Relaxed structures: amorphous SiO2/HfO2 with an oxide layer of 50% Al and 50% Mo

Each slab has the added oxide between SiO2 below and HfO2 above. Learned potentials melted, quenched and relaxed it. DFT then relaxed only its middle, for up to 12 steps.

A slab (Al4Hf24Mo4O114Si24), relaxed in r2SCAN:
170
Lattice="10.5 0 0 0 10.5 0 0 0 30" pbc="T T F"
O 3.78 10.468 5.305
O 1.109 0.936 5.384
O 9.047 0.356 5.595
O 6.567 9.819 5.564
O 8.426 7.992 5.722
Si 2.573 0.771 6.065
Si 8.095 9.594 6.096
Si 10.237 1.318 6.219
O 10.096 2.97 6.229
O 6.473 6.124 6.221
Si 5.128 10.182 6.229
O 3.135 2.263 6.403
O 8.878 5.301 6.468
Si 7.968 6.648 6.578
O 5.051 3.951 6.749
O 5.435 1.147 6.911
O 4.681 8.892 7.114
Si 4.541 2.48 7.199
Si 9.962 4.317 7.191
Si 5.628 5.337 7.372
O 0.673 5.413 7.471
O 2.347 10.496 7.5
O 8.275 9.634 7.709
O 10.433 0.871 7.774
O 2.32 7.533 7.889
O 4.578 6.407 7.979
O 7.896 7.128 8.147
Si 3.906 7.888 8.128
Si 0.96 6.769 8.365
O 10.276 7.886 8.352
Si 1.273 0.52 8.605
O 9.624 3.639 8.638
O 6.603 4.826 8.57
Si 8.754 8.41 8.661
O 4.354 2.448 8.806
O 1.748 1.995 9.058
O 4.077 8.608 9.536
O 2.476 4.447 9.859
O 1.225 10.103 9.907
O 1.11 6.545 9.979
O 8.024 8.683 10.1
Si 9.341 3.278 10.191
Si 6.771 4.94 10.169
Si 1.924 2.978 10.293
Si 4.75 2.658 10.401
O 8.512 1.936 10.65
O 8.271 4.449 10.624
O 5.489 4.085 10.709
O 6.665 6.446 10.688
Si 2.242 5.737 10.803
O 0.36 3.153 10.858
O 5.866 1.64 11.059
O 3.271 2.47 11.13
O 3.585 6.578 11.114
Si 4.015 8.157 11.077
Si 7.02 7.929 11.18
Si 1.363 9.755 11.495
O 5.53 8.496 11.595
O 2.752 8.93 11.748
O 10.439 8.992 11.713
Si 7.336 1.672 11.79
O 1.615 5.194 12.2
O 1.392 0.451 12.537
O 7.991 7.909 12.476
O 7.561 0.306 12.623
Si 9.532 8.232 12.788
O 7.528 2.875 12.956
O 10.335 6.875 13.012
O 9.795 4.29 13.233
Si 0.417 5.438 13.267
O 9.663 1.66 13.638
Si 8.866 3.118 13.849
Al 0.929 1.313 13.923
O 2.015 2.703 13.943
Al 8.542 0.21 14.049
O 4.141 4.555 14.078
O 9.456 9.143 14.18
O 5.655 6.811 14.264
O 1.281 5.385 14.666
Mo 2.658 4.143 14.761
O 9.326 6.349 15.344
O 8.808 3.312 15.465
O 0.675 0.978 15.605
O 8.15 0.641 15.687
Mo 6.225 6.878 15.844
O 0.943 8.082 15.834
Mo 9.796 8.004 16.04
O 7.327 8.312 15.975
O 7.045 5.34 16.318
O 2.833 3.956 16.506
Hf 9.764 1.609 16.691
Hf 8.959 4.993 16.914
O 4.848 7.156 16.922
O 9.391 9.472 17.048
O 5.347 10.475 17.112
O 0.012 3.615 17.294
Hf 7.295 9.995 17.377
O 9.609 6.878 17.648
O 2.822 0.763 17.895
Al 2.041 4.408 18.033
O 7.654 1.077 18.467
Mo 4.281 0.271 18.563
O 10.397 1.272 18.572
O 3.315 5.512 18.724
O 6.696 8.659 18.774
O 8.667 4.569 18.922
O 6.19 5.633 18.928
O 1.953 2.967 19.02
O 3.977 8.921 19.027
O 0.846 5.371 19.118
Hf 4.776 6.947 19.057
O 1.157 8.901 19.144
O 5.079 1.737 19.274
Hf 10.302 3.284 19.466
Hf 10.328 7.322 19.54
Al 0.114 10.343 19.57
O 9.277 9.25 19.874
Hf 7.077 1.819 20.363
O 8.947 2.38 20.504
Hf 7.316 5.342 20.456
O 3.544 0.257 20.567
O 8.704 6.889 20.564
Hf 7.475 8.698 20.621
Hf 2.559 8.939 20.639
Hf 2.704 2.16 20.727
Hf 2.41 5.361 20.664
O 3.533 7.095 20.73
O 1.028 0.201 21.031
O 6.44 3.614 21.044
O 6.183 7.117 21.025
O 6.553 0.005 21.059
O 0.952 3.613 21.142
O 3.619 3.802 21.057
O 1.044 7.113 21.114
O 2.182 1.869 22.738
O 7.435 1.87 22.744
O 2.185 5.365 22.736
O 7.434 5.371 22.744
O 2.184 8.867 22.738
O 7.438 8.866 22.742
O 4.91 1.872 22.94
O 10.155 1.87 22.932
O 4.908 5.373 22.939
O 10.157 5.373 22.931
O 4.907 8.874 22.94
O 10.159 8.87 22.932
Hf 0.773 0.122 23.22
Hf 6.023 0.122 23.231
Hf 0.772 3.621 23.218
Hf 6.024 3.624 23.229
Hf 0.774 7.121 23.219
Hf 6.021 7.124 23.23
Hf 3.436 1.871 24.324
Hf 8.689 1.869 24.326
Hf 3.436 5.369 24.325
Hf 8.691 5.371 24.326
Hf 3.434 8.87 24.326
Hf 8.691 8.868 24.326
O 2.143 0.121 24.693
O 7.397 0.12 24.701
O 9.838 0.12 24.747
O 2.142 3.622 24.692
O 7.396 3.624 24.701
O 9.837 3.621 24.744
O 2.142 7.121 24.693
O 7.396 7.126 24.7
O 9.839 7.119 24.749
O 4.583 0.122 24.755
O 4.584 3.621 24.752
O 4.582 7.121 24.753

A slab (Al4Hf24Mo4O114Si24), relaxed in r2SCAN:
170
Lattice="10.5 0 0 0 10.5 0 0 0 30" pbc="T T F"
O 0.8 4.905 5.405
O 2.121 7.28 5.389
O 3.674 9.359 5.694
O 4.831 1.484 5.798
O 0.813 2.128 5.75
O 10.127 7.461 5.76
O 3.021 3.514 5.866
Si 0.868 6.426 5.973
O 6.137 9.443 6.029
Si 1.425 3.586 6.153
O 0.05 10.174 6.163
Si 4.831 10.38 6.272
Si 3.241 7.932 6.361
O 5.405 4.219 6.539
O 4.287 6.705 6.545
Si 4.372 2.923 6.554
Si 9.913 8.779 6.713
O 6.742 6.724 6.782
Si 0.687 0.964 6.9
O 8.355 8.876 6.943
Si 6.857 8.357 7.025
Si 5.452 5.758 7.152
O 2.126 0.716 7.643
O 1.055 6.288 7.591
O 1.073 3.748 7.729
O 2.691 8.242 7.878
O 4.603 10.493 7.865
O 10.264 1.556 8.124
O 4.023 2.496 8.097
O 0.096 8.623 8.176
Si 3.498 0.993 8.495
Si 1.317 7.613 8.481
O 6.269 8.581 8.511
O 5.309 5.519 8.759
Si 0.381 2.865 8.883
O 9.759 3.88 9.451
O 6.298 0.548 9.76
Si 6.303 9.403 9.934
O 3.351 0.671 10.049
O 1.383 7.251 10.015
O 1.292 2.494 10.206
Si 5.074 4.891 10.217
O 7.974 2.324 10.315
O 5.544 3.305 10.315
Si 6.454 1.946 10.581
O 3.548 5.102 10.731
O 7.656 8.881 10.716
Si 8.932 3.51 10.78
O 4.906 9.144 10.781
O 5.902 5.899 11.183
Si 3.617 10.063 11.214
O 8.181 4.788 11.306
Si 1.287 7.914 11.485
O 2.254 9.23 11.477
O 10.194 8.224 11.739
Si 1.01 2.848 11.793
O 9.912 2.983 11.941
Si 8.563 8.387 12
O 6.29 1.574 12.141
O 1.685 4.225 12.242
Si 2.815 5.361 12.17
Si 7.126 5.61 12.177
O 2.034 6.778 12.39
O 3.938 0.457 12.537
O 7.946 6.946 12.567
O 1.46 1.771 12.925
Si 5.14 1.294 13.212
O 8.247 9.287 13.275
O 6.537 4.692 13.383
O 3.893 5.162 13.373
O 4.755 2.719 13.886
Si 5.093 4.316 14.065
O 9.497 1.098 14.21
O 1.094 9.84 14.221
O 5.744 0.273 14.343
Mo 0.652 0.957 14.43
O 6.093 7.386 14.608
Al 7.556 8.348 14.559
O 5.237 4.663 15.645
O 8.731 7.49 15.608
O 7.193 9.395 16.006
Mo 5.454 0.044 16.147
O 3.937 0.941 16.145
O 1.023 1.578 16.223
O 9.474 4.027 16.345
Hf 5.585 6.72 16.31
O 2.396 4.091 16.398
O 10.06 9.767 16.424
O 3.551 6.617 16.541
O 4.768 8.947 16.76
O 7.136 5.468 16.941
Hf 9.109 6 16.89
O 0.724 6.288 16.932
O 6.437 1.294 17.012
Al 8.575 8.841 17.001
Mo 2.3 5.604 17.284
Hf 2.702 2.234 17.489
Hf 6.272 3.639 17.459
O 4.482 2.944 17.622
Mo 0.522 10.437 17.776
O 2.298 0.184 17.952
Hf 9.766 3.153 17.998
O 8.943 7.535 18.194
O 5.826 7.275 18.359
O 8.219 9.842 18.472
O 10.098 1.175 18.635
O 7.816 2.64 18.554
O 1.2 3.292 18.584
O 9.34 4.933 18.798
O 2.533 8.013 18.846
Hf 4.353 8.615 18.93
O 0.344 9.091 18.875
O 5.254 10.477 18.907
O 2.673 5.309 19.007
Hf 7.12 0.798 19.244
O 5.81 4.551 19.154
O 3.032 2.074 19.701
Al 4.258 0.897 20.095
Hf 6.053 6.362 20.152
Hf 9.059 8.844 20.196
O 5.699 1.926 20.365
Hf 2.24 3.807 20.399
O 4.519 7.434 20.543
Hf 9.293 5.69 20.61
O 0.059 7.249 20.627
O 7.836 7.228 20.572
Hf 1.712 8.519 20.599
O 3.509 9.919 20.727
Al 5.724 3.613 20.815
O 7.679 10.23 20.888
O 0.463 4.597 21.033
O 4.089 4.425 21.055
O 7.275 4.716 21.062
O 0.309 9.844 21.078
O 9.17 3.347 22.671
O 2.171 3.351 22.666
O 5.668 3.353 22.668
O 2.17 8.599 22.682
O 5.669 8.6 22.683
O 9.169 8.596 22.681
O 2.171 0.625 22.87
O 5.673 0.625 22.872
O 9.171 0.62 22.875
O 2.17 5.877 22.867
O 5.675 5.877 22.872
O 9.172 5.875 22.868
Hf 0.421 4.762 23.152
Hf 3.921 4.765 23.152
Hf 7.423 4.763 23.156
Hf 0.422 10.011 23.166
Hf 3.921 10.012 23.166
Hf 7.42 10.01 23.168
Hf 2.172 2.101 24.252
Hf 5.671 2.101 24.253
Hf 9.172 2.096 24.254
Hf 2.171 7.344 24.262
Hf 5.673 7.346 24.263
Hf 9.173 7.343 24.262
O 0.424 3.391 24.623
O 3.917 3.393 24.623
O 7.417 3.39 24.625
O 0.421 8.638 24.638
O 3.92 8.638 24.638
O 7.416 8.637 24.639
O 0.422 0.953 24.684
O 3.922 0.954 24.683
O 7.421 0.951 24.688
O 0.421 6.197 24.683
O 3.921 6.198 24.682
O 7.427 6.197 24.686

A slab (Al4Hf24Mo4O114Si24), relaxed in r2SCAN:
170
Lattice="10.5 0 0 0 10.5 0 0 0 30" pbc="T T F"
O 8.537 1.519 5.376
O 7.627 9.33 5.412
O 7.318 6.586 5.478
O 9.685 7.836 5.608
O 0.241 3.421 5.719
O 8.149 4.062 5.651
O 1.026 5.926 5.882
Si 9.214 2.897 6.035
O 5.529 4.662 6.023
Si 8.112 7.9 6.042
Si 7.677 0.293 6.107
Si 7.079 5.138 6.212
O 2.837 4.144 6.27
O 6.146 0.677 6.54
Si 1.261 4.443 6.52
Si 0.442 7.311 6.461
O 1.574 8.473 6.727
Si 4.309 4.074 6.949
O 4.557 2.524 7.261
O 8.451 0.153 7.524
O 9.367 2.627 7.633
O 7.882 7.853 7.663
O 7.405 5.312 7.804
Si 5.653 1.527 7.859
O 10.353 6.924 7.912
O 3.285 7.091 8.024
O 0.984 4.418 8.14
Si 2.449 8.462 8.11
Si 8.473 1.536 8.393
O 4.376 4.827 8.383
O 7.002 2.208 8.463
O 3.362 9.729 8.458
Si 7.291 6.694 8.652
O 5.745 7.101 8.801
Si 4.351 6.326 8.959
O 5.219 0.716 9.142
Si 0.092 7.567 9.416
O 1.444 8.437 9.374
Si 0.702 4.645 9.72
O 9.111 0.93 9.776
Si 4.131 10.251 9.77
O 9.523 8.641 10.04
O 7.848 6.308 10.104
O 0.401 6.191 10.213
O 9.926 3.859 10.389
O 2.026 4.1 10.5
O 3.851 6.386 10.48
O 3.144 0.678 10.632
O 4.864 9.076 10.622
O 7.247 9.845 10.633
Si 8.845 10.034 10.589
Si 7.317 6.137 11.647
Si 6.223 9.048 11.579
O 0.937 1.009 11.993
Si 9.665 3.993 12.006
O 5.807 5.569 11.977
Si 4.265 6.198 12.031
Si 2.547 0.998 12.085
Si 2.188 3.994 12.12
O 7.054 7.707 12.051
O 9.223 10.329 12.148
O 8.471 5.121 12.265
O 2.837 2.545 12.53
O 9.265 2.509 12.592
O 0.653 4.274 12.681
O 3.238 5.11 12.657
Si 10.03 1.08 12.756
O 4.084 7.611 12.826
O 5.647 9.691 12.955
O 3.05 10.27 13.023
Si 4.18 9.145 13.466
O 10.316 0.774 14.362
O 4.02 9.069 15.029
O 8.657 5.421 15.186
O 4.813 2.406 15.374
O 3.608 5.257 15.754
O 8.928 9.106 15.768
Mo 0.673 0.343 15.944
O 2.087 1.385 16.043
Al 4.843 3.98 16.056
O 1.369 9.257 16.271
O 6.335 4.794 16.532
O 6.178 8.518 16.531
Al 3.815 1.684 16.58
O 1.219 3.962 16.557
Mo 8.075 5.268 16.749
Al 4.452 8.995 16.671
O 1.211 6.654 16.876
Mo 2.255 5.211 16.963
Mo 7.824 8.951 17.054
O 10.225 0.613 17.348
O 4.145 0.128 17.388
O 8.999 3.937 17.418
O 8.46 7.029 17.434
O 3.826 3.366 17.451
O 3.526 7.675 17.477
O 7.708 0.134 17.568
Al 1.696 8.211 17.718
O 2.588 5.313 18.859
O 0.295 8.286 18.902
O 8.212 8.889 19.112
O 2.546 9.124 19.128
O 7.865 2.123 19.227
O 7.849 5.39 19.226
Hf 8.99 0.492 19.291
O 2.656 1.835 19.257
O 5.058 5.434 19.331
O 10.413 5.388 19.336
O 5.218 8.887 19.302
O 5.153 1.912 19.353
O 10.363 2.049 19.395
Hf 3.898 3.568 19.521
Hf 9.162 7.053 19.538
Hf 4.003 7.179 19.485
Hf 3.891 0.196 19.583
Hf 9.109 3.722 19.631
Hf 1.236 8.921 20.737
O 7.665 0.206 20.845
Hf 1.301 1.878 20.775
Hf 6.532 1.975 20.798
Hf 1.264 5.398 20.799
Hf 6.504 5.432 20.792
O 2.455 7.109 20.785
Hf 6.591 8.947 20.794
O 2.416 3.71 20.924
O 10.364 0.009 20.964
O 7.683 7.205 20.97
O 2.43 0.128 21.101
O 7.676 3.726 21.12
O 5.166 0.144 21.24
O 5.147 3.68 21.223
O 5.172 7.2 21.233
O 10.408 3.717 21.292
O 10.402 7.201 21.251
O 1.043 1.914 22.91
O 6.29 1.919 22.89
O 1.041 5.419 22.913
O 6.288 5.423 22.892
O 1.043 8.921 22.912
O 6.288 8.93 22.888
O 3.761 1.921 23.093
O 9.015 1.916 23.098
O 3.759 5.423 23.09
O 9.016 5.42 23.1
O 3.759 8.922 23.091
O 9.015 8.918 23.096
Hf 4.878 0.172 23.372
Hf 10.133 0.168 23.392
Hf 4.877 3.672 23.373
Hf 10.13 3.667 23.395
Hf 4.876 7.174 23.371
Hf 10.132 7.17 23.395
Hf 2.297 1.918 24.492
Hf 7.538 1.917 24.478
Hf 2.298 5.42 24.492
Hf 7.539 5.42 24.479
Hf 2.298 8.92 24.493
Hf 7.539 8.921 24.477
O 6.246 0.176 24.849
O 6.245 3.674 24.846
O 6.246 7.179 24.842
O 1.002 0.172 24.869
O 3.447 0.169 24.91
O 8.688 0.167 24.911
O 1.001 3.669 24.869
O 3.445 3.671 24.907
O 8.685 3.667 24.91
O 1.002 7.171 24.869
O 3.446 7.17 24.909
O 8.686 7.17 24.912

A slab (Al4Hf24Mo4O114Si24), relaxed in r2SCAN:
170
Lattice="10.5 0 0 0 10.5 0 0 0 30" pbc="T T F"
O 0.289 7.352 5.493
O 8.168 8.371 5.491
O 5.524 9.154 5.623
O 7.539 0.433 5.651
O 8.546 5.795 5.701
O 2.95 8.216 5.698
O 7.878 3.098 6.027
Si 9.219 7.242 6.026
Si 7.068 9.426 6.093
O 3.415 0.221 6.353
O 9.895 1.526 6.42
O 10.325 4.081 6.398
Si 1.636 7.568 6.419
Si 4.06 9.236 6.352
Si 8.265 1.59 6.528
O 1.94 2.366 6.546
Si 8.732 4.411 6.519
Si 0.412 2.685 6.963
O 2.099 6.208 7.192
Si 2.875 1.327 7.397
O 9.375 7.399 7.643
O 1.203 8.597 7.609
O 7.112 9.356 7.725
O 4.313 8.902 7.903
O 4.19 2.051 8.043
O 7.849 1.303 8.107
O 8.316 4.594 8.063
Si 10.303 8.498 8.406
O 9.588 9.929 8.357
O 1.874 0.763 8.587
O 0.317 2.795 8.592
O 5.764 4.244 8.592
O 3.12 4.274 8.617
Si 2.657 5.803 8.666
Si 8.041 10.284 8.692
Si 4.426 3.384 8.945
O 3.954 6.67 9.122
Si 7.24 4.505 9.26
Si 4.443 8.188 9.317
Si 0.986 1.718 9.612
O 1.452 5.914 9.748
O 0.018 8.108 9.941
O 5.952 8.126 9.85
O 7.389 5.949 9.976
O 7.664 10.058 10.235
O 3.617 9.061 10.406
O 4.547 2.965 10.489
O 7.556 3.45 10.501
O 10.364 1.007 10.565
O 2.012 2.462 10.631
Si 0.57 6.819 10.75
Si 6.784 8.91 10.981
O 9.736 6.067 11.284
Si 3.396 2.337 11.438
Si 8.133 6.31 11.368
O 7.745 7.843 11.74
O 3.741 0.821 11.806
Si 4.099 9.758 11.799
O 1.49 7.277 11.982
O 5.71 9.619 11.952
Si 10.469 0.541 12.143
Si 7.552 3.639 12.127
O 1.009 9.829 12.1
O 7.58 5.232 12.456
O 6.205 2.987 12.802
O 3.483 3.216 12.807
O 0.647 1.826 12.921
O 8.782 2.933 12.898
Si 1.724 8.608 12.878
O 9.165 0.167 13.042
O 3.29 9.03 12.983
Si 10.155 2.773 13.759
O 3.514 6.535 13.922
Mo 4.88 3.33 14.074
O 0.234 4.169 14.199
O 1.072 8.425 14.318
O 6.046 8.847 14.447
Al 8.677 0.419 14.707
O 5.727 4.694 14.825
O 9.82 1.843 15.157
O 4.992 2.03 15.157
O 3.221 4.085 15.174
Mo 3.173 5.833 15.413
O 7.276 0.984 15.54
O 9.468 6.473 15.54
Al 0.015 5.124 15.602
O 8.745 9.263 15.56
Hf 0.003 8.048 15.897
Mo 6.899 8.601 15.857
O 1.443 6.231 15.97
O 6.976 6.874 16.061
O 4.489 6.245 16.549
Al 6.12 5.273 16.617
O 1.007 9.943 16.569
O 7.622 4.226 16.824
Al 10.127 2.267 16.901
Hf 6.771 2.257 17.005
O 0.141 3.977 16.953
O 5.825 9.072 17.217
O 5.169 3.747 17.312
O 8.651 1.863 17.769
O 0.283 8.081 17.917
O 0.575 1.392 18.093
O 5.763 0.969 18.238
O 2.81 8.667 18.25
Mo 1.138 9.92 18.312
O 2.84 0.546 18.479
O 6.272 5.803 18.456
O 2.689 5.876 18.522
O 9.688 6.048 18.615
Hf 4.475 9.817 18.592
Hf 8.188 4.68 18.801
Hf 0.864 4.832 18.828
Hf 4.262 4.532 18.911
O 2.365 3.466 19.063
O 9.928 9.954 19.118
O 7.029 3.144 19.226
O 9.889 3.554 19.554
Hf 9.68 1.488 19.768
Hf 9.902 7.743 19.818
O 7.952 8.201 19.756
Hf 2.792 7.333 19.946
O 4.733 8.325 19.888
Hf 6.163 1.693 20.12
Hf 2.805 1.811 20.059
Hf 6.388 7.082 20.06
O 4.532 3.012 20.187
O 1.256 8.677 20.161
O 4.454 0.45 20.471
O 7.935 0.769 20.519
O 1.023 0.949 20.547
O 4.469 5.862 20.494
O 1.018 6.054 20.467
O 7.811 5.641 20.554
O 2.736 1.837 22.166
O 6.233 1.834 22.164
O 9.736 1.832 22.164
O 2.729 7.086 22.16
O 6.236 7.083 22.162
O 9.738 7.083 22.162
O 2.734 4.559 22.355
O 6.236 4.558 22.356
O 9.736 4.554 22.351
O 2.736 9.811 22.357
O 6.235 9.807 22.354
O 9.736 9.807 22.353
Hf 0.986 0.427 22.647
Hf 4.486 0.428 22.648
Hf 7.986 0.425 22.646
Hf 0.984 5.677 22.644
Hf 4.485 5.675 22.643
Hf 7.987 5.674 22.644
Hf 2.735 3.092 23.748
Hf 6.235 3.09 23.747
Hf 9.735 3.09 23.746
Hf 2.734 8.34 23.744
Hf 6.235 8.34 23.744
Hf 9.736 8.339 23.745
O 0.986 1.8 24.119
O 4.486 1.8 24.121
O 7.985 1.798 24.116
O 0.985 7.048 24.118
O 4.481 7.05 24.111
O 7.987 7.048 24.114
O 0.983 4.241 24.173
O 4.484 4.242 24.173
O 7.987 4.241 24.174
O 0.984 9.491 24.174
O 4.486 9.49 24.173
O 7.984 9.489 24.173

A slab (Al4Hf24Mo4O114Si24), relaxed in r2SCAN:
170
Lattice="10.5 0 0 0 10.5 0 0 0 30" pbc="T T F"
O 8.62 4.161 5.408
O 5.714 4.137 5.601
O 0.747 5.16 5.566
O 2.702 7.331 5.694
O 5.277 7.773 5.88
O 3.892 2.138 6.028
O 7.341 6.293 6.017
Si 7.195 4.681 6.079
Si 10.064 4.243 6.228
O 3.81 9.864 6.205
O 3.202 4.806 6.316
Si 2.022 5.938 6.283
Si 3.845 8.242 6.448
Si 4.367 3.67 6.451
O 0.061 2.708 6.577
Si 6.628 7.547 6.734
O 7.486 8.92 6.666
O 9.301 0.423 6.846
Si 3.911 0.792 6.986
Si 8.727 9.537 7.498
O 7.202 4.192 7.617
O 9.757 8.275 7.58
Si 9.943 1.676 7.701
O 9.688 4.899 7.679
O 1.394 6.51 7.666
O 2.667 0.768 7.997
O 5.21 1.019 7.982
O 4.679 3.568 8.04
O 3.847 7.892 8.052
O 6.277 7.185 8.301
Si 0.535 7.675 8.386
Si 8.517 4.153 8.536
O 1.433 8.998 8.63
O 8.979 2.593 8.653
O 0.371 0.977 8.833
O 8.257 10.079 8.948
Si 1.675 0.043 9.034
Si 5.148 2.332 8.969
Si 4.896 7.31 9.159
O 6.585 2.6 9.78
O 8.399 5.036 9.839
O 4.62 5.886 9.909
O 0.094 7.124 9.867
O 4.112 2.217 10.167
O 4.779 8.479 10.264
O 2.126 0.302 10.559
Si 8.211 9.916 10.562
Al 2.79 1.788 11.148
O 9.53 9.148 11.077
O 8.184 0.924 11.155
Si 7.352 2.32 11.195
O 7.064 8.939 11.199
Si 9.025 4.959 11.318
Si 9.991 7.609 11.295
O 0.109 4.827 11.527
Si 4.349 5.63 11.509
Si 5.615 8.359 11.627
O 2.741 5.67 11.693
O 1.907 3.127 11.767
O 8.239 3.585 11.81
O 8.83 6.534 11.805
O 4.798 4.21 12.22
Si 1.574 4.614 12.217
O 5.314 6.821 12.165
O 6.242 2.008 12.335
O 0.56 7.761 12.518
O 3.692 1.639 12.788
O 5.085 9.353 12.774
Si 4.939 2.74 12.9
O 1.911 9.758 13.682
O 1.479 4.964 13.809
Si 0.697 8.743 13.792
Al 2.967 0.569 14.077
O 9.782 9.41 14.289
Si 5.378 9.483 14.344
O 5.252 2.888 14.518
O 6.924 9.659 14.774
O 4.385 0.064 14.934
O 8.079 1.616 14.892
O 1.96 1.682 14.983
O 5.103 7.969 15.026
Al 8.511 10.384 15.049
O 0.886 7.694 15.123
Hf 1.172 5.644 15.643
Mo 6.632 2.371 15.68
O 0.459 3.762 16.021
O 8.07 7.506 15.989
O 7.116 3.803 16.423
Mo 6.342 7.739 16.361
Mo 1.447 2.388 16.546
Hf 9.93 8.189 16.511
O 9.138 10.088 16.665
O 2.684 5.707 16.789
O 6.14 1.275 16.95
O 10.208 6.2 17.117
O 5.96 6.252 17.192
O 2.661 0.489 17.281
O 2.723 3.125 17.449
O 6.157 9.025 17.488
O 0.304 1.528 17.59
O 0.109 8.667 18.253
O 8.188 1.53 18.609
O 3.933 8.978 18.634
Hf 9.796 0.133 18.738
O 4.773 3.857 18.733
Hf 2.877 5.13 18.709
Al 9.903 5.413 18.802
Mo 3.017 0.031 18.888
Hf 6.613 0.337 18.902
O 0.855 4.329 18.86
O 8.265 4.555 18.886
O 8.113 9.446 18.951
O 4.671 0.936 19.094
Hf 6.257 5.216 19.051
O 1.287 10.247 19.409
O 4.432 6.247 19.451
O 1.937 6.708 19.506
O 9.701 6.825 19.912
O 6.653 6.925 20.033
O 2.7 1.642 20.107
O 10.009 1.639 20.237
Hf 8.259 2.874 20.227
Hf 1.022 8.245 20.18
Hf 4.61 2.639 20.306
Hf 4.687 8.03 20.31
O 6.518 1.687 20.448
Hf 1.047 2.94 20.356
Hf 8.222 8.084 20.381
O 2.89 4.072 20.702
O 6.22 9.384 20.67
O 6.368 4.142 20.773
O 2.931 9.107 20.841
O 9.829 9.373 20.819
O 9.856 4.096 20.872
O 1.108 2.916 22.422
O 4.606 2.921 22.42
O 8.115 2.916 22.422
O 1.111 8.165 22.43
O 4.61 8.17 22.428
O 8.119 8.165 22.431
O 1.107 0.193 22.625
O 4.608 0.195 22.62
O 8.111 0.192 22.624
O 1.109 5.444 22.623
O 4.611 5.448 22.615
O 8.112 5.444 22.62
Hf 2.86 4.333 22.904
Hf 6.36 4.334 22.903
Hf 9.861 4.331 22.908
Hf 2.857 9.582 22.913
Hf 6.359 9.582 22.912
Hf 9.861 9.579 22.916
Hf 1.108 1.671 24.01
Hf 4.607 1.671 24.004
Hf 8.109 1.668 24.008
Hf 1.111 6.916 24.015
Hf 4.612 6.918 24.01
Hf 8.114 6.915 24.014
O 2.859 0.525 24.435
O 6.357 0.525 24.433
O 9.857 0.523 24.438
O 2.857 2.966 24.379
O 6.357 2.965 24.374
O 9.858 2.964 24.384
O 2.864 5.771 24.432
O 6.361 5.771 24.431
O 9.86 5.769 24.436
O 2.859 8.214 24.386
O 6.362 8.213 24.384
O 9.864 8.212 24.393
